Relaxed structures from a DFT study of Y in place of Hf paired with a vacancy of O at the 180° domain wall on (100) in polar orthorhombic (Pca21) Hf0.5Zr0.5O2

They can include metastable forms and reference structures, such as a clean host or a free molecule. Learned potentials proposed many of the starting structures, and made any amorphous part.

The defect with the wall at one place (Hf31O127YZr32, charge +1), relaxed in r2SCAN+rVV10:
191
Lattice="5.0629 5.039 0 -5.0629 5.039 0 -0.0854 -0.0874 41.9046" pbc="T T T"
Hf -4.962 4.938 0.169
Hf 0.101 4.938 0.169
O -2.836 5.784 0.583
O 2.227 5.784 0.583
O -1.237 3.433 1.253
O -1.237 8.472 1.253
O 1.279 3.596 1.363
O 1.279 8.635 1.363
O -0.484 0.805 1.922
O -0.484 5.844 1.922
Zr -2.429 4.91 2.447
Zr 2.634 4.91 2.447
Hf 0.058 2.573 2.778
Hf 0.058 7.612 2.778
O -3.115 6.659 3.226
O 1.948 6.659 3.226
O -1.182 3.947 3.853
O 3.881 3.946 3.853
O -3.734 3.935 3.991
O 1.329 3.935 3.991
O -0.608 1.572 4.513
O -0.608 6.61 4.513
Zr -2.467 2.562 5.054
Zr -2.467 7.601 5.054
Hf 0.063 4.901 5.392
Hf 0.063 9.94 5.392
O -3.159 5.877 5.878
O 1.904 5.877 5.878
O -1.198 3.534 6.456
O -1.198 8.573 6.456
O 1.318 3.534 6.617
O 1.318 8.573 6.617
O -0.624 0.864 7.138
O -0.624 5.903 7.138
Zr -2.477 4.912 7.673
Zr 2.586 4.912 7.673
Hf 0.049 2.57 8.009
Hf 0.049 7.609 8.009
O -3.174 6.633 8.509
O 1.889 6.633 8.508
O -1.211 3.934 9.076
O 3.852 3.934 9.076
O -3.758 3.942 9.237
O 1.305 3.942 9.237
O -0.634 1.57 9.767
O -0.634 6.609 9.767
Zr -2.492 2.559 10.29
Zr 2.571 2.559 10.29
Hf 0.04 4.901 10.627
Hf 0.04 9.94 10.627
O -3.179 5.873 11.131
O 1.884 5.873 11.131
O -1.223 3.539 11.699
O -1.223 8.578 11.7
O 1.292 3.525 11.848
O 1.292 8.564 11.848
O -0.63 0.852 12.41
O -0.63 5.891 12.41
Zr -2.503 4.909 12.906
Zr 2.56 4.909 12.906
Hf 0.032 2.574 13.243
Hf 0.032 7.613 13.244
O -3.16 6.662 13.731
O 1.903 6.662 13.731
O -1.245 3.915 14.329
O 3.818 3.915 14.33
O -3.793 3.968 14.438
O 1.27 3.968 14.438
O -0.551 1.617 15.086
O -0.551 6.656 15.086
Zr -2.525 2.554 15.513
Zr 2.537 2.553 15.514
Hf 0.043 4.884 15.842
Hf 0.042 9.923 15.843
O -2.904 5.736 16.245
O 2.16 5.735 16.243
O 1.172 3.327 17.005
O -1.345 3.658 17.002
O 1.172 8.365 17.005
O -1.346 8.695 17.004
O 0.153 0.722 17.731
O 0.157 5.76 17.731
Zr -2.748 4.897 18.122
Zr 2.315 4.899 18.121
Hf -0.185 2.565 18.448
Hf -0.184 7.6 18.448
O -2.154 6.692 18.889
O 2.908 6.696 18.885
O -3.982 3.97 19.561
O 1.08 3.973 19.558
O -1.436 3.935 19.687
O 3.625 3.926 19.688
O 0.448 1.607 20.244
O 0.447 6.652 20.25
Zr 2.333 2.575 20.719
Zr 2.337 7.61 20.722
Hf -0.185 4.912 21.063
Hf 4.876 4.899 21.053
O -2.038 5.894 21.586
O 3.019 5.872 21.564
O 1.073 3.553 22.14
O 1.071 8.582 22.156
O -1.448 3.538 22.297
O -1.441 8.569 22.334
O 0.502 0.868 22.833
O 0.48 5.911 22.882
Zr -2.728 4.924 23.325
Zr 2.35 4.928 23.347
Hf -0.174 2.563 23.651
Hf -0.187 7.631 23.713
O 3.07 6.622 24.216
O -1.99 6.603 24.317
O 1.074 3.923 24.731
O -4.008 3.958 24.755
O -1.47 3.938 24.869
O 3.6 3.954 24.947
O 0.521 1.632 25.48
O 0.544 6.616 25.578
Zr 2.352 2.616 26.021
Zr 2.368 7.61 25.994
Hf -0.264 4.869 26.154
Hf 4.873 4.951 26.315
O 3.04 5.956 26.902
O -1.749 6.046 26.992
O 1.113 8.665 27.343
O 1.051 3.934 27.438
O -1.416 3.572 27.508
O 3.59 3.631 27.515
O 0.59 0.98 28.015
Zr -2.709 4.915 28.659
Zr 2.516 4.879 28.75
Y -0.186 7.611 28.948
Hf -0.151 2.62 28.97
O 3.073 6.689 29.417
O -2.112 6.619 29.527
O 1.14 3.927 30.001
O -3.921 4.011 30.09
O -1.378 3.965 30.168
O 3.667 3.954 30.213
O 0.681 6.454 30.581
O 0.453 1.616 30.717
Zr 2.359 2.535 31.305
Zr -2.655 2.577 31.276
Hf -0.124 4.905 31.619
Hf 4.942 4.922 31.638
O -1.948 5.884 32.099
O 3.098 5.892 32.089
O 1.112 3.547 32.658
O 1.119 8.554 32.658
O -1.395 3.533 32.816
O -1.397 8.584 32.816
O 0.585 0.885 33.326
O 0.553 5.927 33.311
Zr -2.651 4.902 33.913
Zr 2.4 4.919 33.901
Hf -0.135 2.569 34.244
Hf -0.138 7.61 34.239
O -1.969 6.631 34.713
O 3.097 6.634 34.712
O -3.94 3.94 35.277
O 1.121 3.94 35.273
O -1.39 3.938 35.439
O 3.67 3.942 35.437
O 0.544 1.568 35.965
O 0.549 6.604 35.959
Zr -2.666 2.564 36.526
Zr 2.397 2.567 36.523
Hf -0.132 4.908 36.863
Hf 4.929 4.906 36.862
O -1.981 5.873 37.33
O 3.08 5.872 37.331
O 1.125 3.543 37.903
O 1.124 8.581 37.904
O -1.396 3.523 38.037
O -1.396 8.562 38.037
O 0.503 0.842 38.622
O 0.504 5.883 38.622
Zr -2.644 4.904 39.137
Zr 2.419 4.903 39.138
Hf -0.165 2.572 39.47
Hf -0.165 7.612 39.471
O -2.121 6.71 39.914
O 2.942 6.71 39.914
O -3.864 3.853 40.535
O 1.199 3.853 40.534
O -1.319 4.067 40.635
O 3.743 4.066 40.635
O 0.17 1.66 41.273
O 0.17 6.699 41.272
Zr -2.654 2.522 41.748
Zr 2.409 2.522 41.748

The defect with the wall at one place (Hf31O127YZr32, charge +1), relaxed in r2SCAN+rVV10:
191
Lattice="5.0629 5.039 0 -5.0629 5.039 0 -0.0854 -0.0874 41.9046" pbc="T T T"
Hf -4.938 4.933 0.132
Hf 0.124 4.933 0.131
O -2.796 5.782 0.579
O 2.263 5.784 0.581
O -1.213 3.423 1.246
O -1.213 8.461 1.248
O 1.304 3.593 1.356
O 1.304 8.632 1.359
O -0.448 0.794 1.919
O -0.448 5.832 1.921
Zr -2.394 4.905 2.407
Zr 2.667 4.904 2.407
Hf 0.089 2.569 2.741
Hf 0.089 7.605 2.741
O -3.081 6.654 3.228
O 1.982 6.65 3.233
O -1.146 3.939 3.841
O 3.916 3.937 3.844
O -3.697 3.931 3.989
O 1.364 3.941 3.987
O -0.573 1.563 4.513
O -0.572 6.609 4.52
Zr -2.426 2.56 5.014
Zr -2.432 7.594 5.016
Hf 0.1 4.9 5.363
Hf 0.101 9.926 5.353
O -3.124 5.872 5.882
O 1.933 5.894 5.905
O -1.158 3.543 6.432
O -1.157 8.571 6.447
O 1.363 3.526 6.598
O 1.356 8.557 6.635
O -0.598 0.862 7.126
O -0.575 5.905 7.176
Zr -2.438 4.918 7.647
Zr 2.641 4.912 7.625
Hf 0.087 2.551 7.949
Hf 0.101 7.619 8.012
O -3.163 6.607 8.523
O 1.898 6.588 8.625
O -1.159 3.911 9.029
O 3.924 3.947 9.052
O -3.686 3.942 9.249
O 1.385 3.927 9.168
O -0.612 1.618 9.777
O -0.634 6.605 9.874
Zr -2.438 2.605 10.323
Zr -2.455 7.6 10.294
Hf 0.179 4.86 10.452
Hf -4.959 4.941 10.614
O -3.127 5.948 11.205
O 1.655 6.04 11.297
O -1.198 8.655 11.642
O -1.136 3.928 11.737
O -3.674 3.624 11.816
O 1.331 3.564 11.807
O -0.683 0.975 12.31
Zr 2.621 4.906 12.958
Zr -2.601 4.872 13.052
Y 0.1 7.601 13.245
Hf 0.063 2.611 13.268
O -3.165 6.68 13.718
O 2.023 6.607 13.83
O -1.226 3.916 14.3
O 3.834 4.002 14.388
O -3.753 3.945 14.514
O 1.291 3.956 14.468
O -0.774 6.441 14.873
O -0.542 1.606 15.014
Zr -2.445 2.526 15.605
Zr 2.567 2.57 15.575
Hf 0.037 4.898 15.917
Hf 0.034 9.953 15.937
O -3.188 5.886 16.389
O 1.856 5.879 16.4
O -1.199 3.541 16.957
O -1.207 8.547 16.956
O 1.308 3.528 17.118
O 1.31 8.58 17.12
O -0.678 0.88 17.621
O -0.645 5.923 17.605
Zr -2.487 4.915 18.202
Zr 2.564 4.897 18.214
Hf 0.045 2.562 18.541
Hf 0.048 7.604 18.537
O -3.191 6.625 19.014
O 1.876 6.621 19.015
O -1.209 3.935 19.571
O 3.852 3.935 19.575
O -3.757 3.931 19.745
O 1.303 3.928 19.747
O -0.648 6.594 20.248
O -0.643 1.558 20.254
Zr -2.487 2.56 20.826
Zr -2.487 7.596 20.83
Hf 0.044 4.905 21.16
Hf 0.046 9.943 21.159
O -3.18 5.876 21.635
O 1.881 5.877 21.634
O -1.21 3.536 22.198
O -1.21 8.573 22.199
O 1.305 3.534 22.366
O 1.304 8.573 22.366
O -0.635 0.868 22.886
O -0.636 5.908 22.885
Zr -2.488 4.909 23.446
Zr 2.575 4.91 23.445
Hf 0.049 2.566 23.779
Hf 0.049 7.606 23.779
O -3.17 6.638 24.254
O 1.893 6.638 24.254
O -1.209 3.935 24.824
O 3.853 3.935 24.824
O -3.759 3.941 24.979
O 1.304 3.942 24.979
O -0.616 1.577 25.531
O -0.616 6.615 25.531
Zr -2.484 2.566 26.062
Zr 2.578 2.566 26.062
Hf -5.009 4.903 26.397
Hf 0.054 4.902 26.396
O -3.136 5.848 26.855
O 1.927 5.849 26.855
O -1.218 3.556 27.452
O -1.219 8.595 27.453
O 1.296 3.51 27.57
O 1.296 8.549 27.57
O -0.522 0.82 28.21
O -0.522 5.859 28.21
Zr -2.495 4.919 28.669
Zr 2.568 4.919 28.669
Hf 0.08 2.588 28.996
Hf 0.08 7.626 28.996
O -2.873 6.776 29.369
O 2.19 6.776 29.369
O -1.309 3.814 30.124
O 3.753 3.814 30.124
O -3.856 4.143 30.137
O 1.207 4.143 30.137
O 0.188 1.709 30.859
O 0.188 6.748 30.859
Zr -2.702 2.57 31.276
Zr 2.36 2.57 31.276
Hf -0.145 4.906 31.6
Hf 4.918 4.906 31.6
O -2.115 5.81 32.004
O 2.948 5.81 32.004
O 1.126 3.494 32.693
O 1.126 8.533 32.693
O -1.392 3.541 32.806
O -1.392 8.58 32.806
O 0.489 0.817 33.37
O 0.489 5.856 33.37
Zr -2.68 4.896 33.872
Zr 2.383 4.896 33.872
Hf -0.14 2.561 34.208
Hf -0.14 7.6 34.208
O -2.003 6.637 34.679
O 3.06 6.637 34.679
O -3.939 3.929 35.287
O 1.124 3.929 35.287
O -1.393 3.932 35.428
O 3.67 3.932 35.428
O 0.531 1.569 35.975
O 0.531 6.608 35.975
Zr -2.665 2.553 36.484
Zr 2.398 2.552 36.484
Hf -0.124 4.889 36.826
Hf -0.125 9.928 36.826
O -1.98 5.858 37.32
O 3.083 5.858 37.32
O 1.137 3.531 37.905
O 1.137 8.57 37.905
O -1.385 3.506 38.027
O -1.385 8.545 38.028
O 0.513 0.824 38.623
O 0.513 5.864 38.623
Zr -2.63 4.895 39.095
Zr 2.434 4.895 39.095
Hf -0.143 2.563 39.434
Hf -0.143 7.602 39.434
O -2.098 6.696 39.91
O 2.966 6.695 39.912
O -3.845 3.849 40.53
O 1.218 3.85 40.53
O -1.303 4.054 40.628
O 3.76 4.055 40.629
O 0.206 1.656 41.267
O 0.203 6.696 41.268
Zr -2.63 2.521 41.707
Zr 2.434 2.52 41.707

The defect with the wall at one place (Hf31O127YZr32, charge +1), relaxed in r2SCAN+rVV10:
191
Lattice="5.0629 5.039 0 -5.0629 5.039 0 -0.0854 -0.0874 41.9046" pbc="T T T"
Hf 0.098 4.94 0.16
Hf 0.098 9.979 0.16
O -2.834 5.786 0.584
O 2.228 5.786 0.584
O -1.242 3.432 1.255
O -1.241 8.471 1.255
O 1.275 3.598 1.363
O 1.275 8.637 1.363
O -0.484 0.803 1.924
O -0.484 5.842 1.924
Zr -2.431 4.911 2.436
Zr 2.632 4.911 2.436
Hf 0.055 2.575 2.768
Hf 0.055 7.614 2.768
O -3.116 6.66 3.229
O 1.947 6.66 3.229
O -1.185 3.947 3.854
O 3.878 3.947 3.854
O -3.737 3.938 3.991
O 1.326 3.938 3.991
O -0.61 1.574 4.517
O -0.61 6.613 4.517
Zr -2.47 2.562 5.043
Zr -2.47 7.601 5.043
Hf 0.06 4.902 5.383
Hf 0.06 9.941 5.383
O -3.162 5.879 5.881
O 1.901 5.879 5.881
O -1.202 3.537 6.457
O -1.202 8.575 6.457
O 1.315 3.533 6.617
O 1.315 8.573 6.617
O -0.626 0.864 7.141
O -0.626 5.903 7.141
Zr -2.48 4.915 7.662
Zr 2.583 4.915 7.662
Hf 0.045 2.572 7.999
Hf 0.045 7.611 8
O -3.177 6.634 8.512
O 1.886 6.634 8.512
O -1.214 3.935 9.076
O 3.849 3.935 9.078
O -3.761 3.946 9.237
O 1.302 3.946 9.236
O -0.636 1.574 9.771
O -0.636 6.612 9.771
Zr -2.495 2.561 10.279
Zr 2.568 2.561 10.28
Hf 0.035 4.901 10.616
Hf 0.036 9.941 10.619
O -3.182 5.874 11.134
O 1.879 5.875 11.134
O -1.227 3.542 11.701
O -1.227 8.581 11.703
O 1.287 3.524 11.846
O 1.289 8.565 11.848
O -0.633 0.853 12.415
O -0.632 5.892 12.414
Zr -2.504 4.912 12.896
Zr 2.554 4.914 12.893
Hf 0.027 2.579 13.236
Hf 0.03 7.614 13.233
O -3.164 6.665 13.733
O 1.902 6.668 13.731
O -1.247 3.916 14.331
O 3.815 3.917 14.333
O -3.795 3.974 14.44
O 1.263 3.978 14.432
O -0.554 1.615 15.095
O -0.549 6.66 15.089
Zr -2.528 2.554 15.506
Zr 2.534 2.561 15.498
Hf 0.041 4.891 15.842
Hf 0.032 9.912 15.829
O -2.902 5.749 16.249
O 2.156 5.73 16.242
O 1.169 3.321 16.987
O -1.349 3.669 16.992
O 1.168 8.364 17.007
O -1.343 8.678 17.021
O 0.163 0.708 17.733
O 0.163 5.773 17.764
Zr -2.777 4.907 18.104
Zr 2.314 4.902 18.118
Hf -0.187 2.548 18.411
Hf -0.189 7.618 18.478
O 2.915 6.681 18.884
O -2.131 6.662 18.989
O 1.073 3.949 19.517
O -1.471 3.917 19.614
O -4.006 3.981 19.552
O 3.604 3.937 19.69
O 0.444 1.67 20.263
O 0.476 6.645 20.363
Zr 2.347 7.61 20.747
Zr 2.323 2.624 20.769
Hf -0.282 4.859 20.905
Hf 4.862 4.943 21.07
O 3.001 5.936 21.625
O -1.833 6.012 21.688
O 1.105 8.655 22.109
O 1.034 3.925 22.201
O -1.427 3.57 22.259
O 3.58 3.618 22.26
O 0.55 0.958 22.782
Zr -2.723 4.912 23.406
Zr 2.507 4.874 23.496
Hf -0.162 2.619 23.721
Y -0.184 7.617 23.706
O 3.054 6.689 24.158
O -2.119 6.62 24.259
O 1.133 3.929 24.755
O -3.928 4.013 24.848
O -1.387 3.961 24.918
O 3.659 3.954 24.964
O 0.669 6.456 25.338
O 0.445 1.617 25.469
Zr -2.663 2.575 26.027
Zr 2.351 2.533 26.052
Hf -0.132 4.901 26.369
Hf 4.935 4.921 26.391
O -1.956 5.883 26.845
O 3.091 5.891 26.839
O 1.107 3.542 27.409
O 1.113 8.551 27.41
O -1.402 3.534 27.57
O -1.404 8.584 27.57
O 0.581 0.883 28.075
O 0.548 5.923 28.06
Zr -2.659 4.901 28.666
Zr 2.392 4.918 28.653
Hf -0.139 2.567 28.994
Hf -0.142 7.608 28.989
O -1.97 6.625 29.465
O 3.097 6.628 29.465
O -3.946 3.939 30.027
O 1.115 3.939 30.023
O -1.397 3.931 30.199
O 3.663 3.934 30.197
O 0.549 1.562 30.705
O 0.554 6.597 30.699
Zr -2.67 2.56 31.282
Zr 2.393 2.562 31.279
Hf -0.137 4.909 31.612
Hf 4.924 4.907 31.61
O -1.972 5.881 32.087
O 3.089 5.88 32.088
O 1.117 3.538 32.65
O 1.116 8.576 32.651
O -1.398 3.538 32.821
O -1.398 8.576 32.82
O 0.547 0.872 33.333
O 0.548 5.912 33.332
Zr -2.668 4.912 33.898
Zr 2.395 4.911 33.899
Hf -0.14 2.567 34.231
Hf -0.14 7.607 34.231
O -1.977 6.635 34.71
O 3.086 6.635 34.71
O -3.945 3.936 35.276
O 1.118 3.936 35.275
O -1.397 3.941 35.439
O 3.666 3.941 35.439
O 0.54 1.568 35.968
O 0.54 6.607 35.968
Zr -2.67 2.565 36.514
Zr 2.393 2.564 36.514
Hf -0.137 4.905 36.852
Hf 4.926 4.905 36.852
O -1.986 5.872 37.332
O 3.077 5.872 37.332
O 1.121 3.543 37.904
O 1.121 8.582 37.904
O -1.4 3.521 38.038
O -1.4 8.56 38.037
O 0.5 0.841 38.625
O 0.5 5.88 38.625
Zr -2.647 4.904 39.126
Zr 2.416 4.904 39.126
Hf -0.167 2.572 39.461
Hf -0.166 7.611 39.461
O -2.122 6.708 39.917
O 2.941 6.708 39.917
O -3.868 3.855 40.535
O 1.195 3.855 40.535
O -1.324 4.065 40.636
O 3.739 4.065 40.636
O 0.173 1.662 41.274
O 0.173 6.701 41.274
Zr -2.657 2.525 41.737
Zr 2.406 2.525 41.737

The defect with the wall at one place (Hf31O127YZr32, charge +1), relaxed in r2SCAN+rVV10:
191
Lattice="5.0629 5.039 0 -5.0629 5.039 0 -0.0854 -0.0874 41.9046" pbc="T T T"
Hf -4.961 4.939 0.16
Hf 0.101 4.939 0.16
O -2.831 5.786 0.585
O 2.232 5.786 0.585
O -1.238 3.432 1.254
O -1.238 8.471 1.254
O 1.279 3.598 1.363
O 1.279 8.637 1.364
O -0.481 0.803 1.924
O -0.481 5.842 1.924
Zr -2.427 4.911 2.437
Zr 2.636 4.911 2.437
Hf 0.059 2.574 2.769
Hf 0.059 7.613 2.769
O -3.113 6.659 3.23
O 1.95 6.659 3.23
O -1.181 3.946 3.854
O 3.882 3.946 3.854
O -3.733 3.937 3.993
O 1.33 3.937 3.993
O -0.607 1.573 4.517
O -0.607 6.612 4.517
Zr -2.467 2.562 5.044
Zr -2.467 7.601 5.044
Hf 0.063 4.902 5.384
Hf 0.063 9.941 5.384
O -3.16 5.881 5.883
O 1.903 5.88 5.883
O -1.199 3.537 6.457
O -1.199 8.576 6.457
O 1.318 3.535 6.62
O 1.318 8.574 6.621
O -0.625 0.865 7.141
O -0.625 5.904 7.141
Zr -2.477 4.915 7.665
Zr 2.586 4.915 7.665
Hf 0.048 2.572 8.001
Hf 0.048 7.611 8.001
O -3.179 6.632 8.517
O 1.884 6.632 8.516
O -1.212 3.935 9.077
O 3.851 3.935 9.078
O -3.758 3.943 9.244
O 1.305 3.943 9.243
O -0.641 1.571 9.767
O -0.641 6.609 9.767
Zr -2.492 2.561 10.284
Zr 2.571 2.56 10.284
Hf 0.035 4.902 10.619
Hf 0.035 9.942 10.621
O -3.19 5.882 11.143
O 1.871 5.883 11.143
O -1.225 3.544 11.701
O -1.225 8.582 11.702
O 1.29 3.53 11.863
O 1.291 8.569 11.865
O -0.649 0.865 12.399
O -0.647 5.904 12.4
Zr -2.505 4.917 12.902
Zr 2.555 4.919 12.899
Hf 0.025 2.575 13.242
Hf 0.027 7.612 13.239
O -3.192 6.643 13.763
O 1.87 6.643 13.763
O -1.236 3.934 14.325
O 3.825 3.932 14.327
O -3.785 3.955 14.477
O 1.275 3.959 14.471
O -0.645 1.581 15.047
O -0.642 6.623 15.052
Zr -2.514 2.567 15.521
Zr 2.549 2.572 15.515
Hf 0.022 4.902 15.862
Hf 0.011 9.925 15.854
O 1.893 5.849 16.361
O -3.187 5.862 16.363
O -1.255 3.575 16.945
O 1.267 3.502 17.044
O -1.248 8.589 16.966
O 1.248 8.537 17.065
O -0.565 0.807 17.73
O -0.559 5.862 17.778
Zr -2.565 4.947 18.119
Zr 2.53 4.923 18.124
Hf 0.049 2.577 18.428
Hf 0.055 7.639 18.502
O -2.931 6.785 18.905
O 2.11 6.772 18.874
O -1.385 3.796 19.562
O 3.7 3.786 19.644
O -3.922 4.179 19.611
O 1.152 4.15 19.576
O 0.136 1.807 20.388
O 0.266 6.727 20.559
Zr 2.251 2.639 20.792
Zr 2.31 7.608 20.777
Hf -0.29 4.837 20.915
Hf 4.869 4.95 21.076
O -2.066 5.913 21.519
O 2.901 5.885 21.584
O 1.116 8.647 22.136
O 3.587 3.608 22.242
O 1.028 3.867 22.222
O -1.426 3.603 22.284
O 0.469 0.908 22.827
Zr -2.744 4.915 23.4
Zr 2.511 4.86 23.482
Hf -0.176 2.619 23.73
Y -0.161 7.631 23.704
O 3.018 6.693 24.139
O -2.118 6.636 24.197
O 1.13 3.943 24.756
O -3.925 4.019 24.861
O -1.392 3.952 24.927
O 3.662 3.955 24.96
O 0.645 6.475 25.362
O 0.449 1.623 25.472
Zr 2.355 2.539 26.038
Zr -2.67 2.574 26.03
Hf -0.133 4.899 26.368
Hf 4.936 4.922 26.393
O -1.967 5.884 26.827
O 3.091 5.891 26.834
O 1.113 3.537 27.404
O 1.114 8.55 27.416
O -1.401 3.538 27.574
O -1.402 8.582 27.565
O 0.575 0.878 28.079
O 0.544 5.916 28.066
Zr -2.659 4.902 28.666
Zr 2.393 4.915 28.651
Hf -0.138 2.567 28.993
Hf -0.14 7.606 28.989
O -1.97 6.626 29.46
O 3.096 6.628 29.462
O -3.943 3.939 30.028
O 1.118 3.938 30.022
O -1.395 3.93 30.2
O 3.666 3.933 30.195
O 0.55 1.563 30.705
O 0.554 6.599 30.7
Zr -2.668 2.56 31.281
Zr 2.396 2.562 31.277
Hf -0.134 4.909 31.611
Hf 4.927 4.907 31.61
O -1.97 5.881 32.085
O 3.092 5.879 32.086
O 1.12 3.538 32.649
O 1.12 8.576 32.65
O -1.395 3.538 32.82
O -1.395 8.576 32.819
O 0.55 0.871 33.332
O 0.551 5.912 33.332
Zr -2.665 4.912 33.897
Zr 2.399 4.911 33.898
Hf -0.137 2.567 34.23
Hf -0.136 7.607 34.231
O -1.974 6.635 34.709
O 3.089 6.635 34.709
O -3.942 3.936 35.275
O 1.121 3.935 35.274
O -1.394 3.941 35.438
O 3.669 3.941 35.438
O 0.543 1.568 35.968
O 0.543 6.607 35.967
Zr -2.666 2.565 36.513
Zr 2.397 2.564 36.513
Hf -0.133 4.904 36.852
Hf 4.93 4.905 36.852
O -1.982 5.872 37.331
O 3.081 5.872 37.331
O 1.125 3.543 37.904
O 1.125 8.582 37.904
O -1.396 3.521 38.037
O -1.396 8.56 38.037
O 0.504 0.841 38.624
O 0.504 5.88 38.624
Zr -2.643 4.904 39.126
Zr 2.42 4.904 39.126
Hf -0.163 2.572 39.461
Hf -0.163 7.611 39.461
O -2.118 6.708 39.916
O 2.945 6.708 39.917
O -3.864 3.855 40.535
O 1.199 3.855 40.535
O -1.32 4.065 40.636
O 3.743 4.065 40.636
O 0.177 1.662 41.273
O 0.176 6.701 41.273
Zr -2.654 2.525 41.737
Zr 2.409 2.524 41.737

The defect with the wall at one place (Hf31O127YZr32, charge +1), relaxed in r2SCAN+rVV10:
191
Lattice="5.0629 5.039 0 -5.0629 5.039 0 -0.0854 -0.0874 41.9046" pbc="T T T"
Hf -4.95 4.941 0.157
Hf 0.113 4.941 0.157
O -2.822 5.785 0.584
O 2.241 5.785 0.584
O -1.23 3.43 1.253
O -1.23 8.469 1.253
O 1.286 3.597 1.363
O 1.287 8.636 1.363
O -0.474 0.801 1.922
O -0.474 5.84 1.922
Zr -2.42 4.908 2.434
Zr 2.643 4.908 2.434
Hf 0.064 2.572 2.766
Hf 0.064 7.611 2.766
O -3.109 6.656 3.228
O 1.954 6.656 3.228
O -1.177 3.942 3.852
O 3.886 3.942 3.852
O -3.729 3.933 3.992
O 1.334 3.933 3.992
O -0.604 1.569 4.514
O -0.604 6.608 4.514
Zr -2.464 2.556 5.041
Zr -2.464 7.595 5.041
Hf 0.064 4.897 5.381
Hf 0.064 9.935 5.381
O -3.16 5.875 5.882
O 1.903 5.875 5.882
O -1.198 3.531 6.455
O -1.198 8.57 6.455
O 1.318 3.529 6.62
O 1.318 8.568 6.62
O -0.628 0.858 7.137
O -0.629 5.897 7.137
Zr -2.479 4.908 7.662
Zr 2.584 4.908 7.662
Hf 0.044 2.565 7.997
Hf 0.044 7.604 7.997
O -3.185 6.621 8.516
O 1.878 6.621 8.516
O -1.216 3.925 9.074
O 3.847 3.925 9.074
O -3.763 3.932 9.246
O 1.301 3.932 9.246
O -0.65 1.559 9.761
O -0.65 6.598 9.761
Zr -2.499 2.548 10.282
Zr -2.499 7.587 10.282
Hf 0.026 4.893 10.616
Hf 0.027 9.932 10.617
O -3.205 5.874 11.144
O 1.856 5.876 11.146
O -1.234 3.533 11.697
O -1.233 8.572 11.696
O 1.282 3.522 11.871
O 1.282 8.56 11.871
O -0.67 0.859 12.387
O -0.67 5.895 12.388
Zr -2.516 4.905 12.901
Zr 2.546 4.905 12.901
Hf 0.008 2.562 13.238
Hf 0.009 7.598 13.236
O -3.225 6.618 13.769
O 1.838 6.614 13.777
O -1.252 3.917 14.322
O 3.811 3.914 14.316
O -3.799 3.932 14.492
O 1.264 3.938 14.497
O -0.687 1.55 15.019
O -0.685 6.592 15.021
Zr -2.534 2.547 15.522
Zr 2.527 2.544 15.518
Hf -0.007 4.89 15.865
Hf -0.006 9.921 15.853
O -3.238 5.864 16.39
O 1.821 5.882 16.423
O -1.267 3.537 16.94
O -1.267 8.573 16.93
O 1.242 3.505 17.107
O 1.248 8.536 17.112
O -0.698 0.856 17.664
O -0.694 5.888 17.684
Zr -2.556 4.913 18.138
Zr 2.529 4.885 18.136
Hf -0.022 2.556 18.473
Hf -0.007 7.601 18.5
O -3.287 6.62 19.016
O 1.802 6.565 19.134
O 3.808 3.901 19.523
O -1.287 3.89 19.56
O -3.797 3.938 19.661
O 1.256 3.948 19.681
O -0.75 1.612 20.418
O -0.635 6.645 20.415
Zr -2.606 2.582 20.794
Zr 2.531 2.568 20.79
Hf 0.025 4.817 21.005
Hf -4.956 4.95 21.075
O -2.995 5.806 21.488
O 1.504 5.961 21.949
O 3.692 3.834 22.115
O 1.175 3.38 22.245
O 1.241 8.525 22.186
O -1.285 3.881 22.3
O 0.121 0.719 23.005
Zr -2.791 4.942 23.447
Zr 2.513 4.87 23.479
Hf -0.145 2.591 23.742
Y -0.065 7.612 23.678
O -2.068 6.68 24.048
O 2.976 6.754 24.083
O 1.155 4.002 24.747
O -1.36 3.939 24.945
O -3.898 4.023 24.895
O 3.7 3.932 24.971
O 0.635 6.53 25.417
O 0.538 1.634 25.464
Zr -2.649 2.586 26.034
Zr 2.41 2.576 26.024
Hf -0.106 4.913 26.363
Hf -0.099 9.964 26.389
O -1.949 5.903 26.791
O 3.125 5.902 26.813
O 1.157 3.546 27.387
O 1.146 8.564 27.427
O -1.369 3.563 27.582
O -1.367 8.6 27.574
O 0.596 0.889 28.079
O 0.569 5.917 28.081
Zr -2.635 4.918 28.662
Zr 2.422 4.926 28.651
Hf -0.109 2.579 28.988
Hf -0.107 7.616 28.99
O -1.943 6.64 29.452
O 3.123 6.641 29.456
O 1.149 3.948 30.017
O -3.912 3.954 30.03
O -1.366 3.942 30.201
O 3.694 3.943 30.197
O 0.575 1.575 30.705
O 0.582 6.612 30.705
Zr -2.639 2.572 31.28
Zr 2.422 2.573 31.275
Hf -0.108 4.919 31.608
Hf -0.109 9.957 31.608
O -1.945 5.891 32.083
O 3.117 5.89 32.085
O 1.146 3.547 32.646
O 1.146 8.585 32.65
O -1.369 3.548 32.821
O -1.37 8.586 32.819
O 0.575 0.88 33.333
O 0.574 5.919 33.334
Zr -2.642 4.919 33.896
Zr 2.422 4.919 33.896
Hf -0.114 2.575 34.229
Hf -0.114 7.615 34.229
O -1.952 6.642 34.709
O 3.111 6.642 34.709
O -3.92 3.943 35.274
O 1.143 3.942 35.273
O -1.373 3.948 35.438
O 3.69 3.948 35.438
O 0.563 1.574 35.968
O 0.563 6.613 35.968
Zr -2.647 2.57 36.511
Zr 2.416 2.57 36.511
Hf -0.114 4.911 36.85
Hf -0.114 9.95 36.85
O -1.965 5.877 37.331
O 3.098 5.877 37.331
O 1.142 3.547 37.902
O 1.142 8.586 37.903
O -1.379 3.526 38.036
O -1.379 8.564 38.036
O 0.52 0.845 38.625
O 0.52 5.883 38.625
Zr -2.628 4.907 39.124
Zr 2.435 4.907 39.124
Hf -0.148 2.575 39.459
Hf -0.148 7.614 39.459
O -2.103 6.711 39.916
O 2.96 6.711 39.916
O -3.851 3.857 40.533
O 1.212 3.857 40.533
O -1.308 4.067 40.635
O 3.755 4.067 40.635
O 0.191 1.664 41.273
O 0.191 6.703 41.273
Zr -2.644 2.524 41.735
Zr 2.419 2.524 41.735
